Relaxed structures from a DFT study of interstitial H in amorphous In-Ga-Zn oxide (In:Ga:Zn = 2:2:1)

They can include metastable forms and reference structures, such as a clean host or a free molecule. Learned potentials proposed many of the starting structures, and made any amorphous part.

A periodic cell (Ga28HIn28O98Zn14, charge +1), relaxed in HSE06:
169
Lattice="12.855 0 0 0 12.855 0 0 0 12.855" pbc="T T T"
O 2.023 12.474 0.034
O 5.495 3.697 0.154
O 10.753 7.632 0.301
O 1.128 7.434 0.376
Zn 7.831 9.677 0.356
O 9.665 4.668 0.489
O 8.442 2.202 0.657
In 7.491 4.56 0.817
O 8.166 11.643 0.804
O 11.641 2.657 0.861
Ga 0.458 3.672 0.853
O 3.691 1.064 1.145
O 3.292 9.073 1.085
O 5.815 9.961 1.085
O 12.765 0.213 1.448
O 0.976 10.264 1.35
O 10.999 10.773 1.442
In 6.107 11.934 1.412
Ga 1.902 0.721 1.604
In 5.359 2.192 1.568
O 12.735 5.154 1.742
O 3.39 5.04 1.801
Ga 1.372 8.54 1.871
O 1.504 2.622 2.013
Zn 10.828 5.007 2.002
O 8.465 8.917 2.021
Ga 11.506 1.301 2.161
O 7.562 6.128 2.162
In 10.596 8.475 2.225
Ga 12.702 11.356 2.201
O 6.585 0.774 2.524
Ga 4.425 9.624 2.484
O 6.946 3.526 2.622
O 9.907 0.598 2.656
Ga 7.144 7.835 2.743
In 9.295 11.375 2.659
In 8.368 1.989 2.88
Ga 2.854 3.591 2.935
O 5.322 8.031 2.898
Zn 4.107 6.483 3.007
O 12.574 8.585 3.006
O 4.775 11.471 3.067
Zn 0.965 5.827 3.199
O 10.415 6.55 3.233
O 2.134 7.404 3.241
O 1.934 12.749 3.237
O 9.771 3.66 3.323
O 4.365 2.697 3.384
H 0.151 2.404 3.674
O 12.137 1.982 3.832
In 8.591 5.455 3.879
O 10.103 9.803 3.872
O 3.064 9.856 3.902
O 12.284 11.727 3.948
O 7.71 11.511 3.969
Ga 3.122 11.72 4.211
O 2.288 4.711 4.291
In 6.04 12.849 4.418
In 5.906 3.633 4.504
O 7.738 7.448 4.53
O 12.595 5.122 4.643
O 5.085 5.674 4.581
Ga 2.158 8.521 4.788
In 11.984 9.87 4.837
O 7.301 1.763 4.854
Ga 11.338 6.426 4.907
In 0.604 0.364 4.989
O 1.601 2.266 5.046
In 10.943 3.414 5.106
Zn 9.195 8.558 5.122
O 4.164 0.045 5.37
O 7.41 4.776 5.506
O 10.037 5.303 5.597
Ga 1.06 3.988 5.687
O 11.11 8.014 5.718
O 1.854 11.709 5.659
O 3.351 7.605 5.829
Ga 8.134 11.363 5.759
Zn 3.297 1.805 5.94
O 0.778 9.04 5.901
In 3.619 5.464 6.016
O 9.4 12.736 6.01
O 4.851 3.04 6.237
In 6.511 6.694 6.19
Ga 8.38 1.427 6.306
O 6.542 12.049 6.356
O 9.453 2.907 6.472
O 8.563 9.769 6.466
O 12.379 3.38 6.652
O 11.334 10.458 6.84
Ga 8.737 4.73 6.954
O 2.019 4.826 7.025
Zn 4.738 11.724 6.959
O 12.755 0.194 7.06
O 8.289 6.602 7.348
O 5.763 8.378 7.256
Ga 3.913 8.504 7.331
Ga 12.274 8.359 7.377
In 1.308 11.052 7.475
O 5.128 5.439 7.552
O 12.739 6.611 7.602
O 3.514 10.283 7.587
In 10.806 12.54 7.562
O 2.273 1.792 7.676
Ga 5.745 3.677 7.739
Ga 9.792 9.766 7.818
Zn 11.911 4.906 8
O 8.048 1.133 8.06
O 7.529 3.893 8.207
In 0.219 2.041 8.256
Zn 1.589 6.259 8.395
O 10.608 8.239 8.432
O 10.021 4.966 8.514
O 3.181 7.419 8.589
O 0.408 9.505 8.562
O 10.79 1.497 8.702
Ga 9.494 6.788 8.704
O 4.817 12.468 8.833
O 9.863 11.258 8.942
Ga 6.446 8.556 9.002
In 3.535 1.319 9.104
O 5.339 2.43 9.089
In 9.059 2.708 9.124
O 8.108 9.274 9.146
In 6.609 0.522 9.301
O 0.174 3.947 9.251
O 2.034 11.909 9.286
O 6.411 6.844 9.634
In 4.436 6.301 9.734
In 3.7 10.754 9.815
O 5.104 9.286 10.071
Ga 8.578 10.712 10.151
O 0.187 1.449 10.303
O 1.748 6.108 10.376
Ga 0.34 9.65 10.389
Zn 11.194 1.393 10.624
O 9.433 6.884 10.612
O 7.532 1.939 10.658
O 4.333 4.477 10.665
O 7.463 12.006 10.662
Ga 0.684 4.684 10.808
In 6.128 3.468 10.949
O 3.18 1.096 11.043
O 10.149 3.152 10.992
In 1.248 12.797 11.017
O 12.132 8.3 11.085
O 2.065 9.495 11.058
O 12.576 11.248 11.126
Zn 7.417 6.759 11.258
Zn 10.098 5.139 11.36
Ga 10.315 8.299 11.431
O 7.545 4.883 11.616
Zn 2.231 7.598 11.552
O 9.579 9.983 11.6
O 12.044 5.4 11.708
O 4.084 6.985 11.87
O 4.127 11.171 11.881
O 10.162 0.427 11.958
O 7.008 8.36 12.137
In 8.006 0.509 12.238
In 4.997 8.939 12.247
O 1.594 4.001 12.303
Ga 3.975 0.149 12.383
In 10.961 11.448 12.359
Ga 12.398 6.984 12.54
In 3.623 4.914 12.59
O 5.865 0.528 12.734
Ga 9.996 2.888 12.821
Zn 2.382 10.501 12.849

A periodic cell (Ga28HIn28O98Zn14, charge -1), relaxed in r2SCAN:
169
Lattice="12.855 0 0 0 12.855 0 0 0 12.855" pbc="T T T"
Ga 12.459 6.651 0.044
O 2.083 12.48 0.033
O 5.553 3.707 0.14
O 10.85 7.551 0.34
Zn 7.883 9.685 0.31
O 9.716 4.715 0.43
O 1.194 7.436 0.352
O 8.437 2.287 0.624
Ga 0.464 3.682 0.81
In 7.544 4.535 0.796
O 8.218 11.62 0.77
O 11.679 2.704 0.886
O 3.731 1.095 1.149
O 3.314 9.109 1.093
O 5.837 9.98 1.125
O 0.994 10.277 1.296
O 12.81 0.257 1.397
O 11.049 10.705 1.406
In 6.215 11.938 1.514
Ga 1.927 0.764 1.577
In 5.424 2.208 1.585
O 12.729 5.316 1.571
O 3.427 5.052 1.788
Ga 1.429 8.564 1.835
O 1.539 2.669 1.942
Zn 10.811 5.042 2.015
O 8.491 8.921 1.986
O 7.54 6.142 2.118
Ga 12.738 11.394 2.143
O 9.948 0.543 2.245
In 10.631 8.496 2.212
Ga 11.594 1.341 2.252
Ga 4.442 9.659 2.506
O 6.661 0.817 2.605
In 9.376 11.401 2.648
O 7.02 3.527 2.685
Ga 7.154 7.857 2.703
In 8.501 1.983 2.871
Ga 2.857 3.591 2.932
O 5.33 8.054 2.921
Zn 4.131 6.482 3.015
O 12.64 8.547 2.979
O 4.77 11.519 3.103
O 9.826 3.803 3.199
Zn 0.977 5.903 3.172
O 10.398 6.597 3.243
O 2.204 7.422 3.201
O 1.93 12.772 3.196
O 4.374 2.698 3.381
In 8.563 5.45 3.859
O 10.12 9.801 3.87
O 3.065 9.879 3.917
O 7.718 11.523 3.912
O 12.235 11.731 3.865
O 11.973 1.852 3.965
O 2.301 4.761 4.237
Ga 3.061 11.75 4.238
In 5.981 0.006 4.474
H 9.268 1.734 4.521
In 5.9 3.607 4.547
O 12.631 5.179 4.542
O 7.74 7.454 4.502
O 5.111 5.691 4.58
Ga 2.172 8.504 4.774
In 12.027 9.881 4.8
In 0.52 0.508 4.875
Ga 11.322 6.384 4.913
O 1.661 2.319 5.029
In 10.805 3.216 5.076
Zn 9.235 8.513 5.102
O 6.856 1.779 5.24
O 4.085 0.044 5.441
O 7.409 4.785 5.539
Ga 0.991 4.002 5.585
O 10.048 5.224 5.596
O 1.698 11.74 5.571
O 11.114 8 5.698
Ga 8.106 11.3 5.711
O 3.365 7.578 5.809
O 0.784 9.009 5.875
Zn 3.267 1.83 5.975
In 3.616 5.377 6.007
O 9.333 12.682 6.028
In 6.484 6.722 6.163
Ga 8.341 1.44 6.26
O 4.643 3.251 6.267
O 6.48 11.872 6.321
O 8.565 9.717 6.439
O 12.322 3.402 6.595
O 9.396 2.928 6.675
O 11.341 10.466 6.806
O 1.931 4.848 6.965
Ga 8.716 4.766 6.993
Zn 4.705 11.67 6.965
O 12.74 0.21 7.065
O 5.74 8.415 7.242
O 8.291 6.649 7.338
Ga 3.877 8.517 7.304
Ga 12.292 8.397 7.355
In 1.23 11.199 7.456
O 5.102 5.504 7.599
O 12.723 6.64 7.593
O 3.438 10.295 7.56
In 10.772 12.55 7.555
O 2.251 1.805 7.698
Ga 5.693 3.713 7.759
Ga 9.794 9.774 7.793
Zn 11.874 4.931 7.912
O 8.095 1.055 8.058
In 0.195 2.079 8.229
O 7.467 3.941 8.281
Zn 1.585 6.262 8.337
O 10.631 8.268 8.421
O 10.011 5.019 8.546
O 0.423 9.582 8.528
O 3.133 7.484 8.595
O 10.842 1.492 8.709
Ga 9.487 6.847 8.718
O 4.837 12.413 8.834
O 5.328 2.391 9.047
Ga 6.447 8.564 8.983
O 9.893 11.234 8.96
In 3.525 1.248 9.097
In 9.072 2.689 9.059
O 8.123 9.259 9.128
O 0.132 3.987 9.192
In 6.631 0.481 9.293
O 2.064 12.019 9.271
O 6.428 6.86 9.64
In 4.423 6.341 9.714
In 3.661 10.724 9.795
O 5.105 9.284 10.051
Ga 8.617 10.663 10.18
O 0.234 1.559 10.345
O 1.807 6.071 10.31
Ga 0.331 9.697 10.363
Zn 11.234 1.42 10.629
O 7.538 1.916 10.643
O 4.368 4.492 10.642
O 9.464 6.922 10.63
Ga 0.691 4.686 10.749
O 7.491 11.963 10.682
In 6.174 3.491 10.891
In 1.27 0.011 11.042
O 10.16 3.144 10.97
O 2.086 9.535 11.015
O 3.257 1.123 11.074
O 12.244 8.31 11.052
O 12.598 11.318 11.101
Zn 10.089 5.132 11.274
Zn 7.449 6.785 11.262
Zn 2.149 7.605 11.467
Ga 10.494 8.248 11.462
O 7.602 4.902 11.572
O 9.63 9.917 11.621
O 12.055 5.36 11.668
O 4.046 7.027 11.842
O 10.173 0.437 11.905
O 4.163 11.161 11.87
O 6.996 8.373 12.143
In 8.04 0.519 12.241
O 1.608 4.046 12.272
In 4.988 8.973 12.255
Ga 4.041 0.141 12.408
In 10.967 11.462 12.351
In 3.657 4.944 12.574
O 5.922 0.515 12.797
Ga 10.044 2.915 12.818
Zn 2.405 10.515 12.817

A periodic cell (Ga28HIn28O98Zn14, charge -1), relaxed in HSE06:
169
Lattice="12.855 0 0 0 12.855 0 0 0 12.855" pbc="T T T"
O 2.068 12.496 0.025
Ga 12.453 6.632 0.07
O 5.545 3.69 0.159
O 10.86 7.561 0.329
Zn 7.851 9.672 0.335
O 9.712 4.704 0.435
O 1.172 7.448 0.352
O 8.448 2.269 0.629
Ga 0.47 3.676 0.81
In 7.542 4.517 0.816
O 8.204 11.613 0.78
O 11.681 2.702 0.89
O 3.314 9.117 1.088
O 5.82 9.994 1.104
O 3.742 1.067 1.156
O 1.013 10.294 1.326
O 12.827 0.27 1.435
O 11.047 10.726 1.385
In 6.204 11.94 1.504
Ga 1.936 0.758 1.589
In 5.422 2.192 1.59
O 12.727 5.305 1.574
O 3.429 5.074 1.776
Ga 1.415 8.571 1.832
O 1.565 2.676 1.927
Zn 10.806 5.021 2.026
O 8.483 8.876 1.982
O 7.535 6.106 2.145
Ga 12.72 11.396 2.135
In 10.618 8.481 2.204
O 9.954 0.546 2.255
Ga 11.595 1.346 2.265
Ga 4.444 9.661 2.498
O 6.655 0.807 2.597
In 9.379 11.412 2.632
O 7.025 3.501 2.685
Ga 7.154 7.822 2.717
In 8.494 1.969 2.883
Ga 2.872 3.614 2.909
O 5.336 8.057 2.903
Zn 4.133 6.492 3.024
O 12.616 8.548 2.95
O 4.789 11.51 3.102
O 9.825 3.793 3.217
Zn 0.979 5.908 3.183
O 10.391 6.588 3.24
O 2.19 7.442 3.203
O 1.957 12.795 3.219
O 4.383 2.727 3.363
O 10.12 9.805 3.836
In 8.571 5.436 3.873
O 3.085 9.887 3.929
O 7.751 11.542 3.913
O 12.265 11.714 3.87
O 11.972 1.843 3.98
O 2.301 4.753 4.227
Ga 3.072 11.754 4.247
H 9.283 1.713 4.511
In 5.905 3.601 4.547
O 7.74 7.437 4.511
In 5.992 12.848 4.465
O 12.641 5.196 4.555
O 5.107 5.685 4.591
Ga 2.18 8.517 4.776
In 12.015 9.871 4.783
In 0.532 0.503 4.871
Ga 11.313 6.378 4.908
O 1.651 2.311 5.06
In 10.801 3.198 5.087
Zn 9.23 8.525 5.082
O 6.867 1.768 5.213
O 4.103 0.045 5.435
O 7.41 4.779 5.535
Ga 0.993 4.001 5.582
O 10.051 5.211 5.592
O 1.717 11.761 5.593
O 11.108 7.997 5.679
Ga 8.114 11.31 5.709
O 3.355 7.582 5.817
O 0.768 9.008 5.844
Zn 3.268 1.829 5.987
In 3.625 5.378 6.011
O 9.324 12.693 6.065
In 6.495 6.707 6.178
Ga 8.323 1.439 6.272
O 4.666 3.242 6.271
O 6.481 11.862 6.296
O 8.569 9.725 6.422
O 12.325 3.402 6.595
O 9.389 2.919 6.662
O 11.328 10.459 6.783
O 1.939 4.856 6.948
Ga 8.724 4.755 6.992
Zn 4.715 11.687 6.973
O 12.739 0.209 7.077
O 5.746 8.396 7.244
O 8.288 6.627 7.347
Ga 12.29 8.41 7.336
Ga 3.89 8.516 7.305
In 1.244 11.224 7.465
O 5.109 5.497 7.593
O 12.725 6.658 7.599
O 3.461 10.293 7.571
In 10.782 12.543 7.551
O 2.258 1.797 7.723
Ga 5.704 3.718 7.766
Ga 9.792 9.773 7.775
Zn 11.893 4.933 7.914
O 8.039 1.083 8.062
In 0.2 2.079 8.227
O 7.481 3.936 8.276
Zn 1.592 6.274 8.327
O 10.621 8.266 8.396
O 10.024 5.02 8.534
O 0.414 9.611 8.503
O 3.156 7.471 8.589
O 10.81 1.483 8.701
Ga 9.502 6.836 8.707
O 4.836 12.444 8.842
O 9.894 11.23 8.939
Ga 6.438 8.57 8.986
In 3.542 1.281 9.114
O 5.326 2.424 9.074
In 9.055 2.676 9.06
O 8.106 9.277 9.116
O 0.14 3.977 9.199
In 6.622 0.491 9.326
O 2.065 12.004 9.281
O 6.41 6.872 9.648
In 4.42 6.346 9.73
In 3.663 10.732 9.796
O 5.104 9.303 10.055
Ga 8.624 10.666 10.165
O 0.216 1.524 10.318
O 1.804 6.078 10.302
Ga 0.332 9.715 10.339
Zn 11.216 1.41 10.615
O 9.47 6.917 10.62
O 7.522 1.92 10.662
O 4.383 4.514 10.671
Ga 0.693 4.699 10.746
O 7.515 11.976 10.675
In 6.168 3.491 10.928
In 1.274 0.012 11.032
O 10.144 3.135 10.975
O 12.236 8.337 11.017
O 2.077 9.542 11.005
O 3.25 1.124 11.074
O 12.602 11.324 11.102
Zn 10.1 5.129 11.283
Zn 7.449 6.788 11.256
Ga 10.502 8.245 11.447
Zn 2.13 7.613 11.467
O 7.571 4.907 11.61
O 9.635 9.913 11.598
O 12.06 5.37 11.668
O 4.03 7.036 11.843
O 10.166 0.411 11.898
O 4.145 11.17 11.86
O 6.975 8.369 12.147
In 8.042 0.512 12.248
In 4.979 8.973 12.25
O 1.604 4.064 12.273
In 10.961 11.442 12.323
Ga 4.033 0.14 12.404
In 3.656 4.96 12.579
O 5.922 0.499 12.789
Ga 10.042 2.911 12.822
Zn 2.394 10.522 12.813

A periodic cell (Ga28HIn28O98Zn14, charge -1), relaxed in r2SCAN:
169
Lattice="12.855 0 0 0 12.855 0 0 0 12.855" pbc="T T T"
O 1.954 12.507 0.073
O 5.497 3.733 0.169
O 1.356 7.16 0.192
O 10.728 7.501 0.278
Zn 7.877 9.672 0.276
Ga 12.442 6.651 0.378
O 9.67 4.625 0.532
O 8.482 2.148 0.69
Ga 0.44 3.559 0.793
In 7.485 4.585 0.82
O 8.116 11.626 0.772
O 11.659 2.533 0.881
O 3.32 9.111 1.06
O 5.809 9.967 1.106
O 0.878 10.075 1.16
O 3.736 0.928 1.255
O 10.956 10.616 1.415
In 6.038 11.965 1.361
O 12.7 0.02 1.631
Ga 1.875 0.698 1.649
In 5.316 2.239 1.586
O 12.669 5.09 1.637
Ga 1.538 8.383 1.6
O 3.408 5.046 1.797
O 1.565 2.601 1.925
O 8.451 8.98 2.026
Zn 10.774 4.88 2.116
O 7.508 6.171 2.159
O 12.627 7.683 2.216
In 10.598 8.421 2.18
Ga 11.544 1.26 2.322
Ga 12.71 11.076 2.31
O 6.558 0.782 2.508
Ga 4.42 9.676 2.512
O 6.944 3.533 2.631
In 9.207 11.253 2.605
Ga 7.12 7.889 2.743
O 9.9 0.49 2.765
In 8.36 1.94 2.884
O 5.295 8.07 2.933
Ga 2.783 3.629 2.976
Zn 4.089 6.488 3.004
O 4.733 11.532 3.066
Zn 0.805 6.036 3.151
O 10.338 6.51 3.242
O 2.222 7.473 3.177
O 9.692 3.648 3.323
O 1.878 12.844 3.322
O 4.324 2.74 3.408
O 10.206 9.799 3.839
O 12.083 2.044 3.892
In 8.534 5.467 3.886
O 3.074 9.931 3.938
O 7.645 11.463 3.965
O 2.248 4.878 4.231
Ga 3.009 11.767 4.29
In 5.963 12.837 4.396
In 5.898 3.645 4.513
O 7.737 7.501 4.529
O 12.566 5.172 4.579
O 5.093 5.71 4.579
H 10.899 12.851 4.596
Ga 2.153 8.552 4.73
In 12.116 10.345 4.775
O 7.232 1.76 4.856
Ga 11.284 6.421 4.934
In 0.607 0.734 4.998
O 1.78 2.452 5.052
In 10.934 3.33 5.086
Zn 9.265 8.584 5.086
O 11.636 12.513 5.128
O 4.07 0.055 5.439
O 7.383 4.804 5.541
Ga 1.03 4.108 5.614
O 10.03 5.245 5.601
O 1.565 11.753 5.582
O 11.075 8.029 5.652
O 0.686 8.999 5.703
O 3.352 7.676 5.814
Ga 8.051 11.337 5.762
Zn 3.344 1.89 6.045
In 3.603 5.529 5.993
O 9.249 12.727 6.081
In 6.516 6.759 6.204
Ga 8.289 1.443 6.334
O 4.9 3.057 6.28
O 6.471 12.055 6.346
O 8.541 9.75 6.439
O 9.41 2.893 6.48
O 12.407 3.42 6.635
O 11.359 10.394 6.817
Ga 8.738 4.745 6.961
O 1.986 4.911 6.993
Zn 4.723 11.764 7.011
Ga 12.262 8.494 7.216
O 8.3 6.637 7.346
O 5.741 8.456 7.265
Ga 3.88 8.595 7.317
O 0.042 0.249 7.409
In 10.879 12.564 7.442
O 12.731 6.717 7.513
O 5.093 5.481 7.578
O 3.463 10.378 7.588
In 1.298 11.322 7.557
O 2.299 1.921 7.742
Ga 5.746 3.718 7.792
Ga 9.766 9.772 7.803
Zn 11.911 5.011 7.914
O 7.97 1.218 8.09
O 7.521 3.971 8.258
Zn 1.561 6.358 8.326
In 0.213 2.168 8.355
O 10.629 8.267 8.4
O 10.033 4.98 8.484
O 0.493 9.612 8.456
O 3.157 7.53 8.593
O 10.776 1.521 8.695
Ga 9.526 6.817 8.698
O 9.89 11.293 8.886
O 4.836 12.48 8.889
Ga 6.452 8.604 9.013
O 5.335 2.453 9.132
In 9.071 2.756 9.142
O 8.126 9.308 9.132
In 3.523 1.316 9.173
O 0.078 4.072 9.251
In 6.618 0.53 9.38
O 2.14 12.116 9.352
O 6.41 6.885 9.628
In 4.411 6.322 9.697
In 3.688 10.77 9.85
O 5.151 9.359 10.107
O 1.816 6.059 10.249
Ga 8.68 10.715 10.164
Ga 0.33 9.756 10.282
O 0.158 1.651 10.451
Zn 11.154 1.341 10.608
O 9.478 6.885 10.6
O 7.561 1.958 10.698
O 4.331 4.512 10.678
O 7.507 11.973 10.681
Ga 0.627 4.781 10.818
O 10.17 3.164 11.021
In 6.118 3.483 10.976
O 12.248 8.428 11.035
O 2.085 9.579 10.969
O 12.594 11.383 11.015
In 1.222 0.09 11.061
O 3.176 1.24 11.148
Zn 7.473 6.773 11.222
Zn 2.102 7.641 11.318
Zn 10.144 5.17 11.43
Ga 10.515 8.23 11.429
O 7.575 4.897 11.607
O 9.631 9.92 11.605
O 12.055 5.452 11.803
O 4.026 7.05 11.791
O 10.182 0.357 11.946
O 4.099 11.224 11.93
In 8.039 0.492 12.248
O 6.993 8.298 12.202
O 1.568 4.014 12.266
In 4.985 8.914 12.272
Ga 3.972 0.193 12.408
In 11.058 11.389 12.377
In 3.535 5.023 12.571
O 5.868 0.582 12.676
Ga 10.028 2.849 12.841
Zn 2.342 10.541 12.802

A periodic cell (Ga28HIn28O98Zn14, charge -1), relaxed in HSE06:
169
Lattice="12.855 0 0 0 12.855 0 0 0 12.855" pbc="T T T"
O 1.94 12.518 0.06
O 5.491 3.704 0.182
O 1.339 7.182 0.197
O 10.736 7.514 0.271
Zn 7.841 9.651 0.308
Ga 12.439 6.653 0.384
O 9.646 4.622 0.536
O 8.49 2.119 0.693
Ga 0.437 3.565 0.792
In 7.463 4.584 0.836
O 8.116 11.615 0.781
O 11.651 2.542 0.872
O 3.32 9.116 1.06
O 5.796 9.976 1.079
O 3.737 0.924 1.24
O 0.891 10.089 1.197
O 10.96 10.637 1.392
In 6.05 11.96 1.367
Ga 1.88 0.702 1.636
In 5.317 2.218 1.591
O 12.658 5.09 1.633
Ga 1.532 8.393 1.606
O 12.722 0.047 1.675
O 3.409 5.074 1.775
O 1.577 2.612 1.911
O 8.447 8.947 2.033
Zn 10.762 4.875 2.117
O 7.495 6.146 2.186
O 12.614 7.685 2.213
In 10.593 8.415 2.176
Ga 11.533 1.276 2.312
Ga 12.694 11.092 2.309
O 6.555 0.776 2.51
Ga 4.424 9.681 2.504
O 6.945 3.516 2.632
In 9.229 11.269 2.593
O 9.902 0.5 2.763
Ga 7.123 7.866 2.765
In 8.356 1.935 2.885
Ga 2.798 3.66 2.941
O 5.301 8.08 2.927
Zn 4.086 6.505 3.007
O 4.766 11.518 3.066
Zn 0.797 6.043 3.153
O 10.327 6.508 3.241
O 2.209 7.493 3.183
O 9.69 3.642 3.33
O 1.921 12.847 3.31
O 4.328 2.772 3.383
O 10.21 9.795 3.812
O 12.078 2.059 3.879
In 8.538 5.453 3.896
O 3.084 9.949 3.946
O 7.689 11.48 3.961
O 2.238 4.872 4.211
Ga 3.028 11.776 4.308
In 5.989 12.82 4.394
In 5.895 3.643 4.511
O 7.735 7.483 4.543
O 12.566 5.179 4.587
O 5.079 5.701 4.583
H 10.93 0.036 4.675
Ga 2.146 8.579 4.728
O 7.252 1.74 4.845
In 12.097 10.368 4.775
In 0.635 0.744 4.9
Ga 11.274 6.415 4.927
O 1.783 2.444 5.074
In 10.939 3.327 5.091
Zn 9.267 8.586 5.074
O 11.677 12.56 5.19
O 4.104 0.053 5.429
O 7.382 4.795 5.534
Ga 1.034 4.103 5.604
O 10.029 5.235 5.593
O 11.072 8.018 5.644
O 1.598 11.827 5.616
O 0.672 9.03 5.681
O 3.33 7.693 5.816
Ga 8.075 11.341 5.757
In 3.599 5.561 5.992
Zn 3.352 1.885 6.061
O 9.266 12.723 6.11
In 6.527 6.737 6.221
Ga 8.299 1.438 6.33
O 4.94 3.017 6.278
O 6.484 12.03 6.323
O 8.545 9.75 6.426
O 9.414 2.888 6.461
O 12.416 3.409 6.632
O 11.342 10.384 6.8
Ga 8.748 4.732 6.96
O 1.993 4.917 6.969
Zn 4.74 11.768 7.014
Ga 12.259 8.504 7.198
O 5.74 8.431 7.262
Ga 3.885 8.596 7.317
O 8.297 6.613 7.354
O 12.731 6.731 7.517
In 10.875 12.561 7.485
O 0.013 0.202 7.564
O 5.099 5.463 7.556
O 3.482 10.375 7.596
In 1.299 11.348 7.57
O 2.308 1.902 7.763
Ga 5.76 3.708 7.785
Ga 9.762 9.764 7.791
Zn 11.928 5.003 7.909
O 7.925 1.237 8.075
O 7.534 3.965 8.255
Zn 1.561 6.358 8.32
In 0.225 2.158 8.363
O 10.617 8.263 8.386
O 0.487 9.635 8.44
O 10.049 4.984 8.47
O 3.178 7.503 8.576
O 10.729 1.526 8.712
Ga 9.539 6.804 8.688
O 9.884 11.273 8.881
O 4.846 12.496 8.888
Ga 6.438 8.6 9.01
O 5.334 2.475 9.148
O 8.102 9.313 9.12
In 3.542 1.323 9.183
In 9.043 2.74 9.151
O 0.092 4.061 9.251
In 6.62 0.533 9.39
O 2.159 12.104 9.365
O 6.39 6.887 9.627
In 4.408 6.32 9.707
In 3.69 10.77 9.851
O 5.143 9.361 10.106
O 1.808 6.063 10.245
Ga 8.669 10.703 10.154
Ga 0.329 9.762 10.266
O 0.155 1.641 10.455
Zn 11.15 1.355 10.613
O 9.478 6.877 10.593
O 7.543 1.953 10.707
O 4.339 4.527 10.699
O 7.523 11.983 10.668
Ga 0.626 4.787 10.814
In 1.224 0.085 11.045
O 10.142 3.165 11.028
In 6.107 3.478 10.998
O 12.234 8.44 11.006
O 2.076 9.578 10.96
O 12.601 11.377 11.028
O 3.183 1.233 11.143
Zn 7.468 6.77 11.211
Zn 2.091 7.642 11.322
Zn 10.153 5.17 11.436
Ga 10.515 8.224 11.417
O 7.531 4.9 11.639
O 9.628 9.909 11.584
O 12.059 5.458 11.804
O 4.014 7.052 11.79
O 10.174 0.332 11.933
O 4.082 11.225 11.918
In 8.042 0.478 12.249
O 6.973 8.29 12.198
O 1.562 4.032 12.269
In 4.976 8.908 12.264
In 11.037 11.368 12.341
Ga 3.973 0.185 12.401
In 3.528 5.03 12.565
O 5.873 0.55 12.681
Ga 10.009 2.857 12.846
Zn 2.329 10.544 12.798
